Relaxed crystal structures

NaNb4O6 (P4/mmm), relaxed in r2SCAN:
{"group": "P4/mmm", "cell": {"a": 4.133, "c": 8.186}, "sites": [["Na", "1a", 0, 0, 0], ["Nb", "2e", 0, 0.5, 0.5], ["Nb", "2h", 0.5, 0.5, 0.2405], ["O", "1b", 0, 0, 0.5], ["O", "1c", 0.5, 0.5, 0], ["O", "4i", 0, 0.5, 0.2416]]}

BaNbO3 (Pm-3m), relaxed in r2SCANh:
{"group": "Pm-3m", "cell": {"a": 4.088}, "sites": [["Ba", "1a", 0, 0, 0], ["Nb", "1b", 0.5, 0.5, 0.5], ["O", "3c", 0, 0.5, 0.5]]}

Ba2Nb2O5 (P4/mmm), relaxed in r2SCAN:
{"group": "P4/mmm", "cell": {"a": 5.807, "c": 4.098}, "sites": [["Ba", "2e", 0, 0.5, 0.5], ["Nb", "1a", 0, 0, 0], ["Nb", "1c", 0.5, 0.5, 0], ["O", "1b", 0, 0, 0.5], ["O", "4j", 0.2473, 0.2473, 0]]}

KNb3O7 (I-4m2), relaxed in r2SCAN:
{"group": "I-4m2", "cell": {"a": 4.004, "c": 16.847}, "sites": [["K", "2b", 0, 0, 0.5], ["Nb", "4e", 0, 0, 0.1173], ["Nb", "2c", 0, 0.5, 0.25], ["O", "2a", 0, 0, 0], ["O", "4e", 0, 0, 0.2461], ["O", "4f", 0, 0.5, 0.1219], ["O", "4f", 0, 0.5, 0.8832]]}

BaNb3O7 (I-4m2), relaxed in r2SCAN:
{"group": "I-4m2", "cell": {"a": 4.057, "c": 16.743}, "sites": [["Ba", "2b", 0, 0, 0.5], ["Nb", "4e", 0, 0, 0.124], ["Nb", "2c", 0, 0.5, 0.25], ["O", "2a", 0, 0, 0], ["O", "4e", 0, 0, 0.249], ["O", "4f", 0, 0.5, 0.1209], ["O", "4f", 0, 0.5, 0.8843]]}

KNb3O7 (Pmmm), relaxed in r2SCAN:
{"group": "Pmmm", "cell": {"a": 4.16, "b": 3.89, "c": 8.302}, "sites": [["K", "1f", 0.5, 0.5, 0], ["Nb", "2q", 0, 0, 0.2367], ["Nb", "1d", 0.5, 0, 0.5], ["O", "1a", 0, 0, 0], ["O", "1c", 0, 0, 0.5], ["O", "1h", 0.5, 0.5, 0.5], ["O", "2s", 0.5, 0, 0.2443], ["O", "2r", 0, 0.5, 0.2373]]}

KNb3O7 (Pmmm), relaxed in PBEsol:
{"group": "Pmmm", "cell": {"a": 4.142, "b": 3.885, "c": 8.257}, "sites": [["K", "1f", 0.5, 0.5, 0], ["Nb", "2q", 0, 0, 0.2375], ["Nb", "1d", 0.5, 0, 0.5], ["O", "1a", 0, 0, 0], ["O", "1c", 0, 0, 0.5], ["O", "1h", 0.5, 0.5, 0.5], ["O", "2s", 0.5, 0, 0.2439], ["O", "2r", 0, 0.5, 0.2379]]}

InNb2O5 (Cmmm), relaxed in r2SCAN:
{"group": "Cmmm", "cell": {"a": 4.136, "b": 12.578, "c": 3.932}, "sites": [["In", "2c", 0.5, 0, 0.5], ["Nb", "4i", 0, 0.1594, 0], ["O", "2a", 0, 0, 0], ["O", "4i", 0, 0.3299, 0], ["O", "4j", 0, 0.1599, 0.5]]}

Nb2MoO7 (I-4m2), relaxed in r2SCAN:
{"group": "I-4m2", "cell": {"a": 3.859, "c": 18.186}, "sites": [["Nb", "4e", 0, 0, 0.1047], ["Mo", "2c", 0, 0.5, 0.25], ["O", "2a", 0, 0, 0], ["O", "4e", 0, 0, 0.2245], ["O", "4f", 0, 0.5, 0.1341], ["O", "4f", 0, 0.5, 0.8937]]}

Nb2WO7 (I-4m2), relaxed in r2SCAN:
{"group": "I-4m2", "cell": {"a": 3.865, "c": 18.007}, "sites": [["Nb", "4e", 0, 0, 0.1052], ["W", "2c", 0, 0.5, 0.25], ["O", "2a", 0, 0, 0], ["O", "4e", 0, 0, 0.2369], ["O", "4f", 0, 0.5, 0.137], ["O", "4f", 0, 0.5, 0.8908]]}

ThNb2O6 (C2/m), relaxed in r2SCAN:
{"group": "C2/m", "cell": {"a": 10.137, "b": 3.808, "c": 7.687, "beta": 120.94}, "sites": [["Th", "2a", 0, 0, 0], ["Nb", "4i", 0.8474, 0, 0.4165], ["O", "4i", 0.9679, 0, 0.2812], ["O", "4i", 0.653, 0, 0.1321], ["O", "4i", 0.3058, 0, 0.4376]]}

AcNbO3 (Imma), relaxed in PBEsol:
{"group": "Imma", "cell": {"a": 5.589, "b": 8.075, "c": 5.972}, "sites": [["Ac", "4e", 0, 0.25, 0.5005], ["Nb", "4a", 0, 0, 0], ["O", "4e", 0, 0.25, 0.0631], ["O", "8g", 0.25, -0.0323, 0.25]]}

KNb3O7 (I-4m2), relaxed in PBEsol:
{"group": "I-4m2", "cell": {"a": 3.995, "c": 16.727}, "sites": [["K", "2b", 0, 0, 0.5], ["Nb", "4e", 0, 0, 0.1179], ["Nb", "2c", 0, 0.5, 0.25], ["O", "2a", 0, 0, 0], ["O", "4e", 0, 0, 0.247], ["O", "4f", 0, 0.5, 0.1217], ["O", "4f", 0, 0.5, 0.8827]]}
